Relaxed structures from a DFT study of these cases:
- Al on In's site with added H near the interface of amorphous HfO2 on amorphous In2O3
- Al on In's site near the interface of amorphous HfO2 on amorphous In2O3

They can include metastable forms and reference structures, such as a clean host or a free molecule. Learned potentials proposed many of the starting structures, and made any amorphous part.

A periodic cell (AlHf40In51O158), relaxed in r2SCAN:
250
Lattice="11 0 0 0 11 0 0 0 26.2338" pbc="T T T"
O 10.917 9.529 0.039
O 9.54 7.183 0.236
Hf 7.724 8.243 0.191
O 5.924 9.539 0.184
Hf 5.516 5.597 0.313
O 0.029 4.63 0.412
In 9.868 0.288 0.599
O 1.102 0.85 0.589
O 3.883 6.611 0.637
O 7.765 0.935 0.725
In 1.813 5.786 0.657
O 2.741 3.746 1.012
O 2.871 9.677 1.172
In 5.766 0.403 1.35
In 0.79 2.958 1.432
O 3.799 1.316 1.58
In 4.478 8.413 1.63
O 6.527 7.336 1.73
O 8.704 9.383 1.652
O 9.936 2.03 1.879
In 7.952 2.902 2.03
In 10.697 8.372 1.955
O 5.576 4.693 2.083
O 1.467 7.283 2.196
In 2.166 0.163 2.484
O 6.112 2.06 2.634
In 4.201 3.13 2.678
O 0.997 4.756 2.916
O 5.609 10.058 3.03
O 8.209 4.717 3.126
O 0.232 10.188 3.122
O 1.381 1.956 3.305
In 7.486 9.086 3.29
In 6.425 5.975 3.514
In 10.139 5.339 3.648
O 4.311 7.464 3.56
O 9.88 7.441 3.729
In 10.299 1.411 3.894
In 2.38 6.457 3.866
O 8.267 1.976 4.058
O 3.498 4.55 4.189
In 6.338 0.926 4.511
O 2.72 10.482 4.474
O 4.29 2.04 4.577
O 7.08 7.603 4.615
In 1.586 3.602 4.671
O 10.435 3.411 4.793
O 7.927 10.42 4.801
In 4.308 8.98 5.064
In 0.86 9.589 5.108
O 2.297 8.02 5.426
In 8.253 3.566 5.458
O 6.382 5.004 5.454
O 1.256 5.573 5.597
O 10.718 0.441 5.673
O 9.209 5.447 5.727
In 8.891 7.468 5.704
In 4.793 3.674 5.819
In 3.202 0.856 6.044
O 5.125 10.765 5.982
O 6.657 2.367 6.172
O 1.809 2.533 6.459
O 10.353 8.821 6.45
In 9.003 10.525 6.552
O 4.704 7.922 6.896
In 10.745 4.794 7.013
In 2.606 6.639 7.078
O 4.145 5.119 7.278
In 5.991 6.218 7.257
O 4.211 2.25 7.425
O 9.617 2.949 7.422
O 7.586 7.696 7.363
O 1.87 10.812 7.448
In 0.31 1.468 7.527
In 5.963 1.176 7.748
O 7.437 10.696 7.871
O 1.53 4.902 8.158
O 10.182 6.418 8.266
In 5.958 9.107 8.281
O 10.141 10.911 8.379
In 2.884 3.432 8.491
O 7.271 4.904 8.631
In 0.256 9.004 8.571
O 1.749 7.575 8.709
O 4.633 10.752 8.846
In 8.364 6.832 9.148
In 8.613 3.213 9.319
O 1.432 2.015 9.36
O 5.96 7.288 9.377
In 2.593 0.159 9.45
O 6.595 2.085 9.579
In 0.677 5.915 9.765
O 9.51 8.644 9.77
O 10.293 4.25 9.943
In 8.686 10.634 9.954
O 3.959 3.86 10.183
In 5.957 4.195 10.181
O 6.808 9.737 10.237
O 1.258 9.861 10.344
In 5.557 0.333 10.721
O 9.301 1.599 10.688
In 0.264 2.85 11.105
Al 6.181 7.318 11.143
O 3.593 0.727 11.218
O 7.701 3.874 11.329
O 7.947 6.859 11.273
O 1.561 4.659 11.416
O 0.347 7.108 11.435
O 5.541 5.732 11.566
In 3.569 5.106 11.929
In 9.558 8.156 11.891
In 1.799 8.665 11.922
O 8.78 10.114 12.179
O 3.124 7.131 12.274
In 7.964 2.082 12.358
O 5.704 8.433 12.434
O 6.445 0.679 12.528
O 1.053 1.807 12.765
In 3.188 1.899 12.84
O 10.102 3.932 12.927
In 8.204 5.209 12.92
O 4.465 3.465 13.027
In 0.396 5.611 13.014
O 0.132 9.016 13.325
O 9.554 6.784 13.521
O 3.12 9.392 13.454
In 6.962 9.845 13.49
In 10.137 10.78 13.697
Hf 4.306 7.812 13.934
O 9.282 1.628 13.96
O 7.186 3.247 14.048
O 4.094 5.761 14.163
O 1.527 4.16 14.25
O 6.847 5.748 14.401
Hf 0.142 2.758 14.534
O 3.751 1.047 14.639
Hf 5.382 4.189 14.729
O 8.772 9.353 14.775
O 0.812 6.512 14.91
In 2.281 10.55 14.907
O 6.03 8.349 14.954
O 0.504 0.643 15.134
O 6.956 0.339 15.219
Hf 10.454 7.975 15.242
Hf 2.509 5.527 15.547
Hf 7.979 2.245 15.656
O 9.64 3.683 15.658
O 1.142 9.016 15.769
O 3.594 3.803 15.921
O 3.336 7.401 15.921
Hf 6.99 6.944 16.114
O 9.069 6.576 16.202
Hf 4.952 0.705 16.295
O 5.944 2.69 16.256
O 3.763 10.024 16.431
O 0.952 2.593 16.549
O 9.257 0.89 16.604
O 5.672 5.453 16.581
Hf 8.155 10.165 16.628
O 9.905 9.08 17.017
Hf 9.329 4.854 17.285
Hf 2.431 8.644 17.273
Hf 0.177 0.951 17.427
O 1.952 5.192 17.438
O 7.156 8.544 17.374
O 8.027 3.312 17.506
O 6.373 0.049 17.609
O 3.68 1.326 17.719
Hf 2.623 3.192 17.671
Hf 6.242 4.146 17.968
O 1.372 10.418 18.022
O 0.838 7.522 18.11
O 7.6 5.741 18.214
O 4.42 3.634 18.558
O 10.658 4.579 18.716
O 8.553 10.246 18.833
O 1.492 1.767 18.946
O 10.07 1.652 19.025
Hf 10.287 8.702 18.99
Hf 6.547 9.749 19.111
O 3.197 9.063 19.194
Hf 2.928 0.199 19.384
Hf 1.302 5.911 19.354
O 5.852 7.931 19.488
O 2.143 3.958 19.665
O 3.245 6.283 19.689
O 9.072 7.367 19.799
O 4.948 10.761 19.934
Hf 0.234 3.049 20.121
O 6.181 4.555 20.085
Hf 7.176 6.49 20.193
Hf 8.956 0.639 20.415
O 10.577 10.097 20.4
Hf 4.116 3.784 20.533
O 7.226 1.865 20.589
O 0.509 7.616 20.607
Hf 4.065 7.751 20.58
O 3.702 1.797 20.757
O 7.205 10.314 21.033
O 0.31 5.049 21.16
O 2.022 10.815 21.224
O 9.595 2.578 21.318
O 8.477 5.235 21.266
Hf 5.637 0.862 21.522
O 5.519 6.691 21.572
Hf 7.484 3.569 21.799
Hf 9.915 6.651 21.84
Hf 0.916 9.224 21.841
O 1.112 2.586 21.976
O 3.219 4.792 22.02
O 7.857 7.671 21.969
O 5.399 2.94 22.14
O 2.804 8.123 22.107
O 9.278 0.24 22.376
O 4.287 0.024 22.74
O 10.048 8.63 22.673
Hf 2.499 1.158 22.824
Hf 8.058 9.642 22.878
Hf 1.328 4.545 23.02
O 6.518 4.828 23.224
O 0.64 6.55 23.221
Hf 10.247 1.879 23.257
Hf 6.583 6.839 23.394
O 6.807 0.367 23.516
O 8.219 2.818 23.479
Hf 4.483 4.458 23.628
O 6.195 8.874 23.615
O 0.806 0.637 23.697
O 3.032 2.882 23.84
O 9.176 6.369 23.871
O 1.204 9.091 23.894
O 10.755 3.753 23.991
O 4.645 6.471 24.077
Hf 2.683 7.362 24.07
O 2.52 5.296 24.513
Hf 5.07 10.357 24.527
Hf 10.502 7.947 24.711
O 8.619 9.101 24.804
O 3.13 0.469 24.878
O 3.587 8.966 24.922
O 9.408 1.198 25.007
Hf 7.476 1.838 25.087
In 9.428 4.864 25.357
O 4.986 3.96 25.536
O 6.92 6.617 25.473
O 5.509 1.205 25.561
O 1.323 7.428 25.65
Hf 1.867 10.086 25.654
In 3.563 2.289 25.882
O 7.903 3.639 26.179

A periodic cell (AlHf40In51O158, charge -1, net moment 1 μB), relaxed in r2SCAN:
250
Lattice="11 0 0 0 11 0 0 0 26.2338" pbc="T T T"
O 10.911 9.523 0.03
O 9.535 7.166 0.22
Hf 7.715 8.234 0.194
O 5.935 9.537 0.155
Hf 5.509 5.611 0.319
O 0.035 4.624 0.401
In 9.867 0.286 0.604
O 1.096 0.849 0.578
O 3.871 6.622 0.623
O 7.768 0.921 0.714
In 1.806 5.79 0.692
O 2.741 3.745 1.004
O 2.867 9.682 1.158
In 5.769 0.397 1.342
In 0.788 2.957 1.428
O 3.8 1.314 1.571
In 4.468 8.415 1.647
O 8.7 9.367 1.647
O 6.504 7.318 1.7
O 9.927 2.034 1.875
In 7.948 2.927 2.033
In 10.7 8.378 1.964
O 5.569 4.689 2.077
O 1.479 7.305 2.204
In 2.165 0.165 2.483
O 6.118 2.054 2.617
In 4.202 3.127 2.677
O 1.003 4.772 2.904
O 8.222 4.784 3.022
O 5.591 10.027 2.99
O 0.225 10.202 3.108
O 1.38 1.962 3.294
In 7.485 9.107 3.297
In 6.435 5.972 3.509
In 10.132 5.34 3.637
O 4.314 7.451 3.567
O 9.898 7.449 3.735
In 10.285 1.426 3.895
In 2.38 6.463 3.881
O 8.258 2.04 4.067
O 3.502 4.543 4.189
In 6.338 0.957 4.52
O 2.72 10.483 4.464
O 4.307 2.035 4.574
O 7.083 7.612 4.605
In 1.591 3.605 4.667
O 10.445 3.423 4.785
O 7.931 10.469 4.778
In 4.306 8.974 5.071
In 0.855 9.594 5.103
O 6.399 4.992 5.446
O 2.298 8.029 5.435
In 8.271 3.555 5.54
O 1.275 5.574 5.604
O 10.709 0.448 5.667
O 9.212 5.45 5.716
In 8.895 7.471 5.703
In 4.795 3.672 5.823
In 3.203 0.849 6.042
O 5.128 10.759 5.978
O 6.656 2.362 6.202
O 1.813 2.53 6.453
O 10.349 8.827 6.454
In 8.997 10.525 6.551
O 4.699 7.907 6.904
In 10.763 4.811 7.004
In 2.625 6.65 7.093
O 4.155 5.107 7.292
In 5.998 6.207 7.252
O 4.208 2.238 7.43
O 9.613 2.969 7.418
O 7.582 7.691 7.362
O 1.864 10.808 7.449
In 0.311 1.47 7.523
In 5.957 1.164 7.765
O 7.435 10.682 7.881
O 1.537 4.903 8.168
O 10.187 6.42 8.267
In 5.954 9.095 8.289
O 10.137 10.92 8.38
In 2.89 3.43 8.494
O 7.279 4.896 8.635
In 0.261 9.01 8.565
O 1.756 7.577 8.728
O 4.628 10.737 8.857
In 8.366 6.83 9.148
In 8.619 3.213 9.327
O 1.43 2.017 9.366
O 5.967 7.278 9.386
In 2.588 0.159 9.452
O 6.59 2.073 9.602
In 0.678 5.917 9.769
O 9.511 8.643 9.772
In 8.68 10.633 9.947
O 10.289 4.259 9.966
O 3.96 3.846 10.197
In 5.958 4.191 10.179
O 6.806 9.726 10.255
O 1.248 9.868 10.356
In 5.554 0.325 10.73
O 9.304 1.599 10.701
In 0.269 2.843 11.103
Al 6.187 7.314 11.149
O 3.587 0.71 11.232
O 7.698 3.873 11.343
O 7.952 6.856 11.284
O 1.563 4.654 11.429
O 0.353 7.107 11.445
O 5.543 5.729 11.574
In 3.572 5.102 11.929
In 9.565 8.159 11.888
In 1.806 8.666 11.918
O 8.781 10.114 12.184
O 3.119 7.124 12.291
In 7.955 2.075 12.358
O 5.706 8.421 12.446
O 6.437 0.672 12.545
O 1.047 1.803 12.778
In 3.188 1.897 12.84
O 10.103 3.938 12.947
In 8.21 5.214 12.918
O 4.462 3.463 13.04
In 0.401 5.612 13.017
O 0.139 9.02 13.333
O 9.559 6.794 13.528
O 3.126 9.389 13.461
In 6.968 9.839 13.489
In 10.143 10.786 13.688
Hf 4.308 7.809 13.939
O 9.279 1.628 13.967
O 7.179 3.237 14.058
O 4.101 5.759 14.174
O 1.53 4.157 14.261
O 6.859 5.739 14.412
Hf 0.141 2.76 14.536
O 3.747 1.049 14.647
Hf 5.385 4.184 14.733
O 8.774 9.356 14.779
O 0.816 6.51 14.919
In 2.279 10.549 14.906
O 6.033 8.342 14.964
O 0.501 0.639 15.145
O 6.955 0.338 15.229
Hf 10.457 7.976 15.239
Hf 2.513 5.524 15.55
Hf 7.978 2.242 15.661
O 9.639 3.679 15.669
O 1.147 9.013 15.773
O 3.597 3.799 15.928
O 3.339 7.397 15.93
Hf 6.994 6.939 16.119
O 9.074 6.576 16.208
Hf 4.953 0.701 16.295
O 5.943 2.686 16.267
O 3.764 10.021 16.434
O 9.256 0.888 16.612
O 0.953 2.592 16.554
O 5.67 5.451 16.587
Hf 8.157 10.163 16.628
O 9.911 9.082 17.017
Hf 9.329 4.852 17.288
Hf 2.433 8.64 17.275
Hf 0.178 0.945 17.425
O 1.954 5.188 17.44
O 7.164 8.541 17.378
O 8.028 3.31 17.513
O 6.371 0.044 17.614
O 3.682 1.321 17.723
Hf 2.624 3.187 17.673
Hf 6.242 4.142 17.97
O 1.373 10.415 18.026
O 0.84 7.518 18.11
O 7.599 5.739 18.213
O 4.421 3.628 18.561
O 10.66 4.576 18.716
O 8.557 10.243 18.833
O 1.494 1.762 18.949
O 10.073 1.649 19.024
Hf 10.289 8.699 18.989
Hf 6.55 9.743 19.112
O 3.198 9.061 19.196
Hf 2.931 0.194 19.387
Hf 1.304 5.908 19.354
O 5.85 7.927 19.483
O 2.146 3.955 19.665
O 3.244 6.288 19.684
O 9.072 7.366 19.794
O 4.951 10.752 19.94
Hf 0.238 3.045 20.12
O 6.182 4.55 20.085
Hf 7.176 6.488 20.193
Hf 8.959 0.635 20.413
O 10.579 10.093 20.4
Hf 4.121 3.771 20.536
O 7.228 1.859 20.584
O 0.51 7.612 20.605
Hf 4.066 7.749 20.582
O 3.701 1.788 20.759
O 7.212 10.309 21.029
O 0.312 5.045 21.156
O 2.021 10.809 21.224
O 9.597 2.574 21.314
O 8.482 5.229 21.256
Hf 5.645 0.852 21.53
O 5.521 6.688 21.566
Hf 7.486 3.564 21.794
Hf 9.915 6.646 21.839
Hf 0.917 9.218 21.843
O 1.114 2.582 21.973
O 3.222 4.786 22.01
O 7.859 7.666 21.961
O 5.403 2.929 22.138
O 2.802 8.117 22.108
O 9.28 0.236 22.373
O 4.283 0.018 22.735
O 10.048 8.626 22.669
Hf 2.503 1.155 22.823
Hf 8.059 9.638 22.876
Hf 1.33 4.542 23.018
O 6.516 4.827 23.208
O 0.638 6.545 23.216
Hf 10.247 1.878 23.257
Hf 6.587 6.837 23.393
O 6.804 0.361 23.501
O 8.217 2.806 23.469
Hf 4.482 4.461 23.628
O 6.188 8.872 23.593
O 0.807 0.632 23.692
O 3.034 2.881 23.833
O 9.172 6.363 23.857
O 1.202 9.085 23.895
O 10.752 3.754 23.984
O 4.647 6.475 24.069
Hf 2.681 7.358 24.077
O 2.529 5.292 24.496
Hf 5.07 10.349 24.526
Hf 10.499 7.943 24.711
O 8.609 9.087 24.796
O 3.131 0.472 24.872
O 3.583 8.969 24.915
O 9.411 1.191 25.001
Hf 7.479 1.838 25.09
In 9.426 4.878 25.367
O 4.99 3.967 25.531
O 6.924 6.606 25.46
O 5.511 1.205 25.551
O 1.315 7.409 25.647
Hf 1.861 10.095 25.651
In 3.57 2.293 25.88
O 7.907 3.629 26.162

A periodic cell (AlHf40In51O158, charge +2), relaxed in HSE06:
250
Lattice="11 0 0 0 11 0 0 0 26.2338" pbc="T T T"
O 10.88 9.521 0.043
Hf 5.502 5.567 0.326
O 9.513 7.215 0.342
Hf 7.707 8.152 0.281
O 5.796 9.492 0.3
O 10.966 4.555 0.426
O 1.06 0.878 0.559
O 3.801 6.501 0.565
In 9.832 0.253 0.654
O 7.751 0.848 0.741
In 1.736 5.714 0.716
O 2.713 3.699 0.99
O 2.764 9.767 1.116
In 5.755 0.377 1.417
In 0.769 2.893 1.355
In 4.237 8.351 1.398
O 3.817 1.33 1.622
O 6.443 7.199 1.647
O 8.629 9.351 1.754
O 9.906 1.994 1.913
In 10.698 8.397 1.947
In 7.963 2.91 2.024
O 5.602 4.653 2.085
O 1.491 7.357 2.104
In 2.134 0.219 2.464
O 6.161 2.062 2.642
In 4.25 3.123 2.694
O 8.327 4.797 2.896
O 1.045 4.876 2.879
O 0.211 10.257 3.073
O 1.368 2.032 3.26
O 5.664 10.282 3.298
In 6.613 5.94 3.408
O 4.186 7.663 3.393
In 7.468 9.252 3.428
In 10.164 5.402 3.582
In 2.36 6.569 3.799
O 10.085 7.511 3.808
In 10.318 1.554 3.939
O 8.29 2.127 4.141
O 3.555 4.55 4.155
O 7.211 7.577 4.506
O 2.673 10.666 4.522
In 6.388 1.044 4.598
In 1.648 3.687 4.593
O 4.424 2.049 4.679
O 10.513 3.538 4.812
In 4.202 9.141 4.872
In 0.783 9.679 5.019
O 7.875 10.514 5.028
O 2.229 8.16 5.321
O 6.443 5.012 5.387
O 1.382 5.668 5.546
In 8.312 3.626 5.604
O 9.205 5.547 5.619
O 10.714 0.571 5.698
In 8.991 7.581 5.697
In 4.814 3.752 5.834
In 3.264 0.949 6.148
O 5.069 10.687 6.227
O 6.733 2.385 6.3
O 1.918 2.644 6.382
O 10.356 9.013 6.472
O 4.635 7.935 6.642
In 8.998 10.662 6.711
In 10.822 5.014 6.86
In 6.059 6.399 7.033
In 2.672 6.803 6.975
O 4.206 5.251 7.217
O 7.533 8.033 7.183
In 0.391 1.741 7.463
O 9.718 3.249 7.459
O 1.938 0.017 7.619
O 4.25 2.385 7.55
In 5.735 9.422 7.844
In 6.081 1.521 8.081
O 1.546 5.086 8.127
O 10 6.486 8.161
O 10.223 0.261 8.348
O 7.474 10.863 8.285
In 3.011 3.745 8.543
O 1.674 7.771 8.503
In 0.478 9.431 8.489
O 7.258 5.428 8.576
In 8.258 7.344 9.05
O 4.783 0.046 9.144
O 1.513 2.313 9.34
In 8.792 3.717 9.348
O 5.902 7.931 9.254
O 6.91 2.756 9.46
In 0.571 6.231 9.546
In 2.66 0.528 9.581
O 9.684 8.979 9.614
In 8.906 0.03 9.976
In 6.093 4.625 10.14
O 4.103 4.369 10.154
O 10.447 4.575 10.202
O 1.426 10.066 10.361
O 9.46 1.964 10.652
Al 5.345 7.87 10.921
In 0.392 2.943 11.124
O 8.103 7.358 11.104
In 5.286 0.338 11.167
O 3.596 7.516 11.156
O 3.493 1.23 11.404
O 7.76 4.374 11.423
O 0.588 7.124 11.405
O 5.73 6.234 11.596
In 9.822 8.293 11.718
O 5.837 9.418 11.68
O 1.775 4.552 11.756
In 2.023 8.681 11.759
In 3.67 5.478 11.937
O 9.028 10.255 11.949
O 6.966 0.962 12.059
In 8.266 2.622 12.399
In 7.633 6.072 12.67
O 0.912 1.578 12.78
O 10.229 3.694 12.945
In 0.206 5.514 12.881
In 2.955 2.408 13.095
O 4.487 3.792 13.114
O 0.287 9.08 13.2
In 7.271 10.187 13.208
O 9.534 6.867 13.376
In 10.421 10.938 13.384
O 3.156 9.177 13.453
O 6.135 8.455 13.944
O 9.234 1.521 13.982
O 3.711 6.226 14.026
O 7.138 3.191 14.159
O 1.636 3.832 14.314
O 6.702 5.826 14.508
O 3.682 1.033 14.557
Hf 0.096 2.622 14.595
O 8.874 9.378 14.601
Hf 4.223 8.07 14.719
Hf 5.473 4.141 14.825
O 0.741 6.349 14.754
In 2.231 10.502 14.767
O 6.912 0.25 15.075
Hf 10.462 7.962 15.103
O 0.49 0.535 15.175
O 6.283 8.375 15.384
Hf 2.41 5.426 15.51
Hf 7.965 2.082 15.651
O 9.625 3.505 15.69
O 1.224 8.848 15.673
O 3.64 3.832 15.93
O 3.826 9.717 16.065
Hf 4.922 0.612 16.196
O 9.16 6.358 16.194
O 5.914 2.507 16.285
Hf 7.179 6.674 16.39
O 3.352 7.142 16.351
Hf 8.118 9.974 16.474
O 9.194 0.697 16.611
O 0.912 2.473 16.62
O 5.743 5.243 16.684
O 9.878 8.917 16.915
Hf 9.378 4.637 17.319
Hf 0.129 0.83 17.439
O 1.793 5.023 17.383
Hf 2.288 8.548 17.384
O 6.308 10.778 17.445
O 8.03 3.129 17.526
O 7.29 8.338 17.495
O 3.593 1.082 17.586
Hf 2.604 3.097 17.663
O 1.336 10.312 17.999
Hf 6.266 3.922 18.052
O 0.779 7.423 18.115
O 7.659 5.566 18.233
O 4.44 3.327 18.579
O 10.643 4.426 18.779
O 8.549 10.155 18.796
O 10.075 1.542 19.04
O 1.515 1.655 18.963
Hf 10.169 8.59 18.969
Hf 6.564 9.653 19.087
O 3.216 9.04 19.175
Hf 2.93 0.129 19.432
Hf 1.265 5.784 19.357
O 5.835 7.86 19.505
O 2.168 3.865 19.631
O 3.175 6.266 19.613
O 8.988 7.287 19.831
O 4.989 10.735 19.894
O 6.136 4.465 20.089
Hf 0.251 2.913 20.15
Hf 7.136 6.404 20.261
Hf 8.962 0.526 20.433
O 10.542 9.964 20.373
Hf 4.123 3.628 20.547
O 7.237 1.778 20.601
O 0.43 7.492 20.579
Hf 4.03 7.665 20.572
O 3.668 1.664 20.816
O 7.22 10.217 21.03
O 0.317 4.914 21.153
O 1.977 10.7 21.244
O 9.622 2.425 21.341
O 8.466 5.122 21.267
Hf 5.668 0.745 21.547
O 5.466 6.625 21.566
Hf 7.472 3.473 21.84
Hf 0.871 9.089 21.829
Hf 9.905 6.532 21.87
O 1.125 2.458 21.991
O 3.227 4.687 21.972
O 7.821 7.535 22.026
O 5.407 2.824 22.134
O 2.759 8.043 22.089
O 9.298 0.109 22.397
O 10.007 8.506 22.682
O 4.285 10.913 22.741
Hf 2.528 1.072 22.826
Hf 8.039 9.541 22.907
Hf 1.344 4.444 22.996
O 0.676 6.461 23.14
O 6.48 4.774 23.192
Hf 10.26 1.749 23.284
Hf 6.488 6.793 23.43
O 6.792 0.292 23.513
O 8.242 2.746 23.505
Hf 4.449 4.401 23.631
O 6.147 8.825 23.627
O 0.856 0.549 23.796
O 3.042 2.813 23.823
O 9.264 6.244 23.938
O 1.139 8.996 23.901
O 10.792 3.622 23.987
O 4.587 6.425 24.069
Hf 2.604 7.285 24.081
O 2.523 5.212 24.452
Hf 5.03 10.297 24.562
Hf 10.447 7.864 24.75
O 8.549 8.987 24.825
O 3.172 0.461 24.877
O 9.402 1.096 25.023
O 3.497 8.928 24.955
Hf 7.471 1.737 25.106
In 9.434 4.663 25.294
O 4.997 3.911 25.528
O 6.902 6.564 25.454
O 5.518 1.126 25.595
O 1.216 7.245 25.618
Hf 1.772 10.165 25.558
In 3.596 2.271 25.893
O 7.908 3.526 26.162

A periodic cell (AlHf40In51O158, charge +2), relaxed in HSE06:
250
Lattice="11 0 0 0 11 0 0 0 26.2338" pbc="T T T"
O 10.877 9.513 0.045
Hf 5.503 5.554 0.327
O 9.512 7.203 0.331
Hf 7.706 8.148 0.277
O 5.801 9.482 0.294
O 10.984 4.546 0.42
In 9.843 0.255 0.638
O 1.068 0.863 0.563
O 3.808 6.496 0.569
O 7.758 0.843 0.736
In 1.743 5.712 0.703
O 2.725 3.689 0.989
O 2.771 9.74 1.122
In 5.764 0.362 1.416
In 0.783 2.889 1.369
In 4.26 8.338 1.419
O 3.821 1.31 1.621
O 6.445 7.191 1.655
O 8.623 9.325 1.763
O 9.919 1.983 1.909
In 7.97 2.882 2.022
In 10.687 8.382 1.954
O 5.602 4.635 2.082
O 1.475 7.331 2.114
In 2.141 0.194 2.469
O 6.163 2.045 2.646
In 4.252 3.099 2.698
O 1.049 4.846 2.885
O 8.343 4.772 2.883
O 0.211 10.238 3.082
O 1.379 2.006 3.265
O 5.669 10.252 3.29
In 6.632 5.902 3.401
O 4.18 7.639 3.409
In 7.462 9.205 3.437
In 10.17 5.377 3.597
In 2.355 6.538 3.804
O 10.072 7.489 3.817
In 10.327 1.514 3.933
O 8.295 2.08 4.137
O 3.556 4.51 4.165
O 7.199 7.532 4.527
O 2.67 10.628 4.528
In 6.393 1.004 4.596
In 1.644 3.658 4.607
O 4.426 1.998 4.684
O 10.507 3.502 4.802
In 4.194 9.099 4.901
In 0.781 9.647 5.028
O 7.869 10.468 5.039
O 2.23 8.124 5.339
O 6.452 4.947 5.365
O 1.369 5.638 5.549
In 8.326 3.572 5.608
O 9.2 5.513 5.629
O 10.717 0.544 5.702
In 8.992 7.551 5.718
In 4.822 3.692 5.839
In 3.26 0.908 6.154
O 5.055 10.628 6.247
O 6.732 2.334 6.307
O 1.924 2.615 6.393
O 10.353 8.989 6.48
O 4.638 7.878 6.684
In 8.999 10.645 6.715
In 10.814 5 6.884
In 6.08 6.34 6.977
In 2.671 6.761 6.991
O 4.215 5.196 7.206
O 7.512 7.993 7.192
O 9.72 3.218 7.448
In 0.397 1.709 7.473
O 4.244 2.321 7.573
O 1.936 10.987 7.629
In 5.74 9.369 7.866
In 6.074 1.465 8.1
O 1.557 5.071 8.129
O 10.004 6.489 8.164
O 7.474 10.83 8.287
O 10.219 0.238 8.357
In 3.017 3.715 8.543
O 1.68 7.75 8.517
In 0.466 9.4 8.505
O 7.233 5.424 8.571
In 8.245 7.325 9.07
O 4.792 10.967 9.191
In 8.784 3.672 9.337
O 1.529 2.289 9.351
O 6.909 2.737 9.431
O 5.987 8.012 9.385
In 2.669 0.498 9.585
In 0.581 6.208 9.563
O 9.663 8.965 9.626
In 8.889 0.006 9.989
O 10.444 4.544 10.141
In 6.089 4.592 10.134
O 4.1 4.354 10.156
O 1.423 10.044 10.369
O 9.471 1.934 10.653
Al 5.396 7.817 11.023
In 0.391 2.963 11.116
O 8.139 7.293 11.129
In 5.26 0.157 11.231
O 3.632 7.499 11.192
O 3.505 1.132 11.431
O 7.779 4.308 11.379
O 0.584 7.132 11.406
O 5.764 6.169 11.646
O 1.755 4.613 11.693
In 9.824 8.289 11.739
In 2.034 8.659 11.763
O 6.985 0.865 11.973
In 3.676 5.457 11.956
O 5.837 9.288 11.961
O 9.05 10.245 11.971
In 8.247 2.555 12.371
In 7.718 5.967 12.66
O 0.933 1.604 12.759
O 10.229 3.719 12.923
In 0.243 5.526 12.908
In 2.969 2.35 13.088
O 4.461 3.753 13.09
O 0.3 9.092 13.21
In 7.309 10.213 13.291
In 10.483 10.972 13.335
O 9.562 6.867 13.398
O 3.146 9.166 13.464
O 9.276 1.535 13.966
O 7.058 3.029 14.08
O 3.779 6.201 14.057
O 1.637 3.863 14.274
O 6.914 5.544 14.509
O 3.708 1.005 14.552
Hf 0.096 2.655 14.584
O 8.856 9.367 14.618
O 6.252 7.753 14.651
Hf 5.468 4.086 14.796
O 0.78 6.378 14.763
Hf 4.208 8.11 14.772
O 6.067 9.178 14.817
In 2.228 10.496 14.782
O 6.986 0.388 15.117
Hf 10.453 7.966 15.121
O 0.515 0.57 15.159
Hf 2.439 5.429 15.501
Hf 7.987 2.137 15.646
O 9.627 3.572 15.661
O 1.193 8.875 15.699
O 3.619 3.799 15.916
Hf 4.931 0.632 16.207
O 9.202 6.402 16.206
O 3.761 9.742 16.15
O 5.915 2.554 16.299
Hf 7.186 6.65 16.293
O 3.332 7.175 16.348
Hf 8.121 10.039 16.469
O 9.226 0.756 16.615
O 0.899 2.513 16.613
O 5.699 5.279 16.628
O 9.851 8.942 16.927
O 7.106 8.394 17.222
Hf 9.386 4.676 17.314
Hf 0.136 0.858 17.432
O 1.819 5.048 17.387
Hf 2.271 8.575 17.397
O 8.031 3.182 17.521
O 6.306 10.848 17.463
O 3.596 1.11 17.59
Hf 2.6 3.116 17.661
Hf 6.248 3.974 18.012
O 1.314 10.325 18.028
O 0.763 7.428 18.119
O 7.637 5.612 18.181
O 4.433 3.368 18.57
O 10.646 4.439 18.777
O 8.508 10.126 18.767
O 10.075 1.539 19.043
O 1.512 1.676 18.955
Hf 10.17 8.6 18.961
Hf 6.526 9.663 19.058
O 3.211 9.058 19.181
Hf 2.921 0.147 19.43
Hf 1.266 5.794 19.357
O 5.847 7.852 19.447
O 2.165 3.878 19.638
O 3.175 6.285 19.617
O 8.96 7.307 19.785
O 4.982 10.732 19.896
Hf 0.244 2.923 20.148
O 6.144 4.479 20.074
Hf 7.135 6.411 20.246
Hf 8.949 0.524 20.422
O 10.516 9.972 20.374
Hf 4.125 3.637 20.54
O 7.23 1.776 20.597
O 0.412 7.497 20.584
Hf 4.035 7.686 20.562
O 3.667 1.673 20.806
O 7.209 10.21 21.012
O 0.313 4.92 21.157
O 8.474 5.127 21.246
O 1.964 10.713 21.237
O 9.61 2.432 21.333
Hf 5.668 0.748 21.547
O 5.476 6.66 21.549
Hf 7.476 3.477 21.822
Hf 0.863 9.099 21.828
Hf 9.903 6.533 21.875
O 1.118 2.464 21.987
O 3.229 4.692 21.971
O 7.831 7.533 22.02
O 5.407 2.829 22.126
O 2.753 8.049 22.075
O 9.282 0.118 22.387
O 10.006 8.512 22.685
O 4.276 10.918 22.738
Hf 2.519 1.074 22.826
Hf 8.036 9.541 22.896
Hf 1.343 4.444 22.996
O 0.673 6.463 23.143
O 6.477 4.784 23.167
Hf 10.252 1.755 23.274
Hf 6.488 6.796 23.424
O 6.784 0.294 23.5
O 8.23 2.748 23.495
Hf 4.45 4.399 23.625
O 6.146 8.827 23.615
O 0.844 0.552 23.784
O 3.041 2.812 23.821
O 9.264 6.243 23.935
O 1.141 9 23.896
O 10.784 3.627 23.981
O 4.583 6.426 24.047
Hf 2.604 7.287 24.068
O 2.522 5.213 24.453
Hf 5.027 10.295 24.554
Hf 10.448 7.865 24.748
O 8.543 8.985 24.819
O 3.164 0.455 24.878
O 3.501 8.925 24.943
O 9.397 1.097 25.012
Hf 7.469 1.74 25.1
In 9.44 4.668 25.304
O 5.004 3.905 25.518
O 6.893 6.562 25.452
O 5.519 1.118 25.593
O 1.226 7.258 25.617
Hf 1.78 10.147 25.568
In 3.6 2.262 25.892
O 7.913 3.522 26.16
